Relaxed point defects in AlNiPt2 (P4/mmm)

Each is one defect in a periodic cell, named by the atoms that it adds and removes. Nearby atoms may have rearranged, and its site needn't be the most stable one. Unless it was free, the lattice is the bulk crystal's, which may come from another functional.

One Ni vacancy (Al16Ni15Pt32, net moment 12.9 μB), relaxed in r2SCAN:
63
Lattice="0 -7.7809 7.1548 -7.7809 0 7.1548 -15.5618 -15.5618 14.3096" pbc="T T T"
Ni -1.945 -1.945 3.577
Pt -1.946 -3.89 5.36
Pt -3.89 -1.946 5.36
Al -7.781 -7.781 7.155
Al -3.89 -7.781 7.155
Ni -5.836 -5.836 7.155
Ni -1.951 -5.836 7.155
Al -7.781 -3.89 7.155
Al -3.89 -3.89 7.155
Ni -5.836 -1.951 7.155
Pt -7.781 -9.726 8.95
Pt -3.89 -9.726 8.95
Pt -9.726 -7.781 8.95
Pt -5.836 -7.779 8.946
Pt -7.779 -5.836 8.946
Pt -3.892 -5.836 8.946
Pt -9.726 -3.89 8.95
Pt -5.836 -3.892 8.946
Ni -9.726 -9.726 10.732
Ni -5.836 -9.726 10.732
Al -7.768 -7.768 10.741
Ni -9.726 -5.836 10.732
Pt -9.726 -11.671 12.515
Pt -5.836 -11.673 12.519
Pt -11.671 -9.726 12.515
Pt -7.781 -9.727 12.515
Pt -9.727 -7.781 12.515
Pt -11.673 -5.836 12.519
Pt -11.684 -13.617 12.558
Pt -13.617 -11.684 12.558
Ni -9.72 -13.617 14.31
Al -11.668 -11.668 14.31
Ni -13.617 -9.72 14.31
Ni -9.726 -9.726 14.31
Al -7.785 -7.785 14.31
Pt -15.562 -17.508 16.105
Pt -11.671 -17.508 16.105
Pt -17.508 -15.562 16.105
Pt -13.617 -15.549 16.061
Pt -15.549 -13.617 16.061
Pt -11.684 -13.617 16.061
Pt -17.508 -11.671 16.105
Pt -13.617 -11.684 16.061
Ni -13.617 -17.507 17.887
Al -15.549 -15.549 17.878
Al -11.684 -15.549 17.878
Ni -17.507 -13.617 17.887
Ni -13.617 -13.617 17.855
Al -15.549 -11.684 17.878
Al -11.684 -11.684 17.878
Pt -15.549 -21.398 19.713
Pt -15.562 -17.506 19.669
Pt -17.506 -15.562 19.669
Pt -13.617 -15.56 19.674
Pt -21.398 -15.549 19.713
Pt -15.56 -13.617 19.674
Al -15.566 -19.448 21.464
Ni -17.507 -17.507 21.464
Al -19.448 -15.566 21.464
Al -19.465 -23.33 25.05
Ni -21.398 -21.398 25.074
Al -23.33 -19.465 25.05
Al -19.465 -19.465 25.05
